Relaxed structures: Fm-3m K2Te(111) on I-42d CuGaSe2(103)

4 cells of K2Te(111) on 2 of CuGaSe2(103), with [10-1] along [010]; the film is strained by +0.9% and −2.7% in the plane and +0.9% along its normal. The learned potential PET-MAD placed the film on the substrate, for up to three pairs of terminations. DFT then relaxed up to 6 Å on each side of the interface, with the rest of the substrate held and the rest of the film rigid, and the same atoms of each slab alone.

The interface (32 Cu, 32 Ga, 32 K, 64 Se and 16 Te atoms), relaxed in r2SCAN+rVV10:
176
Lattice="5.5943 0 0 0 20.0888 0 0 0 56" pbc="T T F"
Se 4.053 0.865 6.719
Se 1.255 10.91 6.719
Se 1.378 7.05 7.562
Se 4.175 17.095 7.562
Ga 2.309 9.265 7.81
Ga 5.106 19.309 7.81
Se 1.384 3.21 8.471
Se 4.181 13.255 8.471
Ga 2.435 5.297 8.727
Ga 5.233 15.341 8.727
Cu 2.961 1.285 8.773
Cu 0.164 11.33 8.773
Se 4.207 9.44 9.286
Se 1.41 19.485 9.286
Cu 0.094 7.519 9.558
Cu 2.891 17.563 9.558
Se 4.308 5.599 10.132
Se 1.51 15.644 10.132
Ga 0.019 3.526 10.427
Ga 2.817 13.57 10.427
Se 4.153 1.66 10.841
Se 1.356 11.704 10.841
Ga 2.824 9.808 11.232
Ga 0.027 19.852 11.232
Se 1.391 7.875 11.578
Se 4.189 17.919 11.578
Cu 2.785 5.951 11.966
Cu 5.582 15.996 11.966
Se 1.42 4.018 12.379
Se 4.217 14.062 12.379
Cu 2.797 2.091 12.763
Cu 0 12.135 12.763
Se 1.399 0.182 13.159
Se 4.196 10.226 13.159
Ga 0 8.282 13.532
Ga 2.797 18.326 13.532
Se 4.174 6.355 13.916
Se 1.377 16.399 13.916
Ga 0 4.428 14.3
Ga 2.797 14.472 14.3
Se 4.196 2.483 14.673
Se 1.399 12.527 14.673
Cu 0 0.574 15.069
Cu 2.797 10.618 15.069
Se 1.42 8.691 15.453
Se 4.217 18.736 15.453
Cu 2.797 6.765 15.838
Cu 0 16.809 15.838
Se 1.399 4.856 16.234
Se 4.196 14.9 16.234
Ga 2.797 2.911 16.606
Ga 0 12.955 16.606
Se 1.377 0.984 16.991
Se 4.174 11.028 16.991
Ga 0 9.101 17.375
Ga 2.797 19.146 17.375
Se 4.196 7.157 17.747
Se 1.399 17.201 17.747
Cu 0 5.248 18.144
Cu 2.797 15.292 18.144
Se 4.217 3.321 18.528
Se 1.42 13.365 18.528
Cu 0 1.394 18.912
Cu 2.797 11.438 18.912
Se 1.399 9.53 19.308
Se 4.196 19.574 19.308
Ga 2.797 7.585 19.681
Ga 0 17.629 19.681
Se 1.377 5.658 20.065
Se 4.174 15.702 20.065
Ga 2.797 3.731 20.449
Ga 0 13.775 20.449
Se 1.399 1.786 20.822
Se 4.196 11.83 20.822
Cu 0 9.921 21.218
Cu 2.797 19.966 21.218
Se 4.217 7.995 21.602
Se 1.42 18.039 21.602
Cu 0 6.068 21.987
Cu 2.797 16.112 21.987
Se 4.196 4.159 22.383
Se 1.399 14.203 22.383
Ga 0 2.214 22.755
Ga 2.797 12.258 22.755
Se 4.174 0.287 23.14
Se 1.377 10.331 23.14
Ga 2.797 8.405 23.524
Ga 0 18.449 23.524
Se 1.399 6.46 23.896
Se 4.196 16.504 23.896
Cu 2.797 4.551 24.293
Cu 0 14.595 24.293
Se 1.42 2.624 24.677
Se 4.217 12.668 24.677
Cu 2.797 0.697 25.061
Cu 0 10.741 25.061
Se 4.196 8.832 25.457
Se 1.399 18.877 25.457
Ga 0.009 6.879 25.802
Ga 2.815 16.923 25.795
Se 4.141 4.984 26.222
Se 1.383 15.012 26.217
Ga 5.554 3.031 26.586
Ga 2.87 13.107 26.656
Se 1.452 11.15 26.942
Se 4.168 1.057 26.957
Cu 2.868 9.252 27.45
Cu 0.024 19.207 27.452
Se 1.431 7.294 27.744
Se 4.093 17.34 27.793
Cu 2.958 5.365 28.302
Cu 0.276 15.587 28.306
Se 1.331 3.525 28.497
Se 4.355 13.588 28.541
Ga 2.713 1.523 28.872
Ga 1.924 17.544 28.9
Ga 0.226 11.594 28.993
Ga 5.075 7.592 29.106
Se 4.183 9.772 29.401
Se 1.167 19.778 29.495
Cu 4.901 3.856 29.727
Cu 2.425 13.915 29.902
Se 4.045 5.957 30.375
Se 1.33 15.91 30.47
Se 3.851 2.032 30.829
Se 1.509 12.007 30.951
Cu 5.452 0.411 31.421
Cu 3.397 10.743 31.554
K 1.864 8.037 32.227
K 4.873 13.918 32.355
K 2.516 18.41 32.491
K 5.191 3.768 32.996
Te 4.579 10.088 33.632
Te 5.388 0.006 33.884
Te 2.194 15.241 34.003
Te 2.3 5.241 34.125
K 1.881 11.887 34.783
K 2.483 1.861 34.99
K 5.003 6.98 35.176
K 5.038 16.855 35.169
K 4.985 0.124 37.448
K 2.188 5.146 37.448
K 4.985 10.168 37.448
K 2.188 15.191 37.448
Te 2.187 1.82 38.647
Te 4.985 6.842 38.647
Te 2.187 11.864 38.647
Te 4.985 16.887 38.647
K 4.983 3.516 39.846
K 2.186 8.538 39.846
K 4.983 13.56 39.846
K 2.186 18.582 39.846
K 2.188 1.798 42.184
K 4.985 6.82 42.184
K 2.188 11.842 42.184
K 4.985 16.864 42.184
Te 4.985 3.494 43.383
Te 2.187 8.516 43.383
Te 4.985 13.539 43.383
Te 2.187 18.561 43.383
K 4.983 0.168 44.582
K 2.186 5.19 44.582
K 4.983 10.212 44.582
K 2.186 15.234 44.582
K 4.996 3.475 46.907
K 2.198 8.498 46.907
K 4.996 13.52 46.907
K 2.198 18.542 46.907
Te 4.987 0.139 48.139
Te 2.19 5.161 48.139
Te 4.987 10.183 48.139
Te 2.19 15.205 48.139
K 2.188 1.835 49.281
K 4.986 6.857 49.281
K 2.188 11.879 49.281
K 4.986 16.901 49.281

The strained slab of Fm-3m K2Te(111) alone (32 K and 16 Te atoms), relaxed in r2SCAN+rVV10:
48
Lattice="5.5943 0 0 0 20.0888 0 0 0 30.24" pbc="T T F"
K 4.978 3.521 6.891
K 2.196 8.542 6.863
K 4.984 13.573 6.878
K 2.18 18.585 6.875
Te 4.98 0.179 8.007
Te 2.182 5.209 8.008
Te 4.989 10.228 8.002
Te 2.189 15.254 7.999
K 2.186 1.866 9.24
K 4.982 6.9 9.241
K 2.191 11.919 9.24
K 4.986 16.939 9.239
K 4.984 0.129 11.544
K 2.187 5.152 11.544
K 4.984 10.174 11.544
K 2.187 15.196 11.544
Te 2.187 1.826 12.743
Te 4.984 6.848 12.743
Te 2.187 11.87 12.743
Te 4.984 16.892 12.743
K 4.983 3.521 13.942
K 2.186 8.544 13.942
K 4.983 13.566 13.942
K 2.186 18.588 13.942
K 2.187 1.804 16.28
K 4.984 6.826 16.28
K 2.187 11.848 16.28
K 4.984 16.87 16.28
Te 4.984 3.5 17.479
Te 2.187 8.522 17.479
Te 4.984 13.544 17.479
Te 2.187 18.566 17.479
K 4.983 0.173 18.678
K 2.186 5.195 18.678
K 4.983 10.218 18.678
K 2.186 15.24 18.678
K 4.995 3.481 21.003
K 2.198 8.503 21.003
K 4.995 13.525 21.003
K 2.198 18.547 21.003
Te 4.986 0.144 22.235
Te 2.189 5.167 22.235
Te 4.986 10.189 22.235
Te 2.189 15.211 22.235
K 2.188 1.84 23.377
K 4.985 6.862 23.377
K 2.188 11.884 23.377
K 4.985 16.907 23.377

The interface (32 Cu, 32 Ga, 32 K, 64 Se and 16 Te atoms), relaxed in r2SCAN+rVV10:
176
Lattice="5.5943 0 0 0 20.0888 0 0 0 57.6" pbc="T T F"
Se 3.852 9.321 7.287
Se 1.055 19.365 7.287
Se 4.085 5.571 7.926
Se 1.288 15.615 7.926
Cu 2.649 0.664 7.998
Cu 5.447 10.708 7.998
Cu 5.125 7.651 8.394
Cu 2.328 17.696 8.394
Ga 5.162 3.937 9.096
Ga 2.365 13.981 9.096
Se 4.246 1.71 9.195
Se 1.448 11.754 9.195
Ga 2.873 9.735 9.399
Ga 0.076 19.779 9.399
Se 1.408 7.808 9.828
Se 4.205 17.852 9.828
Cu 3.032 5.923 10.041
Cu 0.235 15.968 10.041
Se 1.428 4.074 10.599
Se 4.225 14.119 10.599
Cu 2.714 2.082 11.032
Cu 5.512 12.126 11.032
Se 1.384 0.133 11.411
Se 4.181 10.177 11.411
Ga 0.028 8.256 11.757
Ga 2.825 18.3 11.757
Se 4.163 6.341 12.138
Se 1.366 16.385 12.138
Ga 0 4.428 12.542
Ga 2.797 14.472 12.542
Se 4.196 2.483 12.915
Se 1.399 12.527 12.915
Cu 0 0.574 13.311
Cu 2.797 10.618 13.311
Se 1.42 8.691 13.695
Se 4.217 18.736 13.695
Cu 2.797 6.765 14.079
Cu 0 16.809 14.079
Se 1.399 4.856 14.476
Se 4.196 14.9 14.476
Ga 2.797 2.911 14.848
Ga 0 12.955 14.848
Se 1.377 0.984 15.233
Se 4.174 11.028 15.233
Ga 0 9.101 15.617
Ga 2.797 19.146 15.617
Se 4.196 7.157 15.989
Se 1.399 17.201 15.989
Cu 0 5.248 16.386
Cu 2.797 15.292 16.386
Se 4.217 3.321 16.77
Se 1.42 13.365 16.77
Cu 0 1.394 17.154
Cu 2.797 11.438 17.154
Se 1.399 9.53 17.55
Se 4.196 19.574 17.55
Ga 2.797 7.585 17.923
Ga 0 17.629 17.923
Se 1.377 5.658 18.307
Se 4.174 15.702 18.307
Ga 2.797 3.731 18.691
Ga 0 13.775 18.691
Se 1.399 1.786 19.064
Se 4.196 11.83 19.064
Cu 0 9.921 19.46
Cu 2.797 19.966 19.46
Se 4.217 7.995 19.844
Se 1.42 18.039 19.844
Cu 0 6.068 20.229
Cu 2.797 16.112 20.229
Se 4.196 4.159 20.625
Se 1.399 14.203 20.625
Ga 0 2.214 20.997
Ga 2.797 12.258 20.997
Se 4.174 0.287 21.382
Se 1.377 10.331 21.382
Ga 2.797 8.405 21.766
Ga 0 18.449 21.766
Se 1.399 6.46 22.138
Se 4.196 16.504 22.138
Cu 2.797 4.551 22.535
Cu 0 14.595 22.535
Se 1.42 2.624 22.919
Se 4.217 12.668 22.919
Cu 2.797 0.697 23.303
Cu 0 10.741 23.303
Se 4.196 8.832 23.699
Se 1.399 18.877 23.699
Ga 0 6.888 24.072
Ga 2.797 16.932 24.072
Se 4.174 4.961 24.456
Se 1.377 15.005 24.456
Ga 0 3.034 24.84
Ga 2.797 13.078 24.84
Se 4.196 1.089 25.213
Se 1.399 11.133 25.213
Cu 2.797 9.225 25.609
Cu 0 19.269 25.609
Se 1.441 7.288 25.997
Se 4.204 17.341 26.003
Cu 2.803 5.338 26.429
Cu 5.576 15.411 26.389
Se 1.375 3.428 26.801
Se 4.215 13.466 26.782
Ga 0.039 11.517 27.138
Ga 2.843 1.527 27.255
Se 4.171 9.627 27.525
Se 1.326 19.699 27.537
Ga 0.047 7.755 27.937
Ga 2.752 17.823 27.905
Se 4.376 5.661 28.227
Se 1.479 15.719 28.236
Cu 2.85 13.805 28.74
Cu 5.577 3.599 28.796
Se 1.484 11.858 29.064
Se 4.089 1.803 29.299
Cu 5.569 19.99 29.483
Ga 2.534 5.98 29.638
Cu 3.019 9.946 29.645
Ga 5.209 15.985 29.638
Se 1.449 8.06 29.896
Se 4.134 18.058 29.865
Ga 5.166 12.021 30.488
Se 1.445 4.176 30.615
Se 4.132 14.192 30.749
Ga 2.495 2.011 31.442
Se 4.445 10.179 31.546
Se 0.866 0.366 31.583
K 2.665 18.213 32.96
K 5.477 4.248 33.275
K 2.026 8.991 33.299
K 5.106 13.75 33.837
Te 2.914 2.333 34.055
Te 5.379 17.081 34.638
Te 5.046 7.206 34.698
Te 2.257 12.158 34.781
K 0.017 0.336 35.18
K 2.351 5.609 35.829
K 5.047 10.428 35.849
K 2.5 15.449 35.909
K 2.449 2.154 38.154
K 5.246 7.176 38.154
K 2.449 12.198 38.154
K 5.246 17.22 38.154
Te 5.246 0.458 39.353
Te 2.448 5.48 39.353
Te 5.246 10.502 39.353
Te 2.448 15.524 39.353
K 5.244 3.784 40.552
K 2.447 8.806 40.552
K 5.244 13.829 40.552
K 2.447 18.851 40.552
K 5.246 0.48 42.89
K 2.449 5.502 42.89
K 5.246 10.524 42.89
K 2.449 15.546 42.89
Te 5.246 3.806 44.089
Te 2.448 8.828 44.089
Te 5.246 13.85 44.089
Te 2.448 18.872 44.089
K 2.447 2.11 45.288
K 5.244 7.132 45.288
K 2.447 12.154 45.288
K 5.244 17.177 45.288
K 5.257 3.825 47.613
K 2.459 8.847 47.613
K 5.257 13.869 47.613
K 2.459 18.891 47.613
Te 2.451 2.139 48.845
Te 5.248 7.161 48.845
Te 2.451 12.183 48.845
Te 5.248 17.206 48.845
K 5.247 0.443 49.987
K 2.45 5.465 49.987
K 5.247 10.488 49.987
K 2.45 15.51 49.987
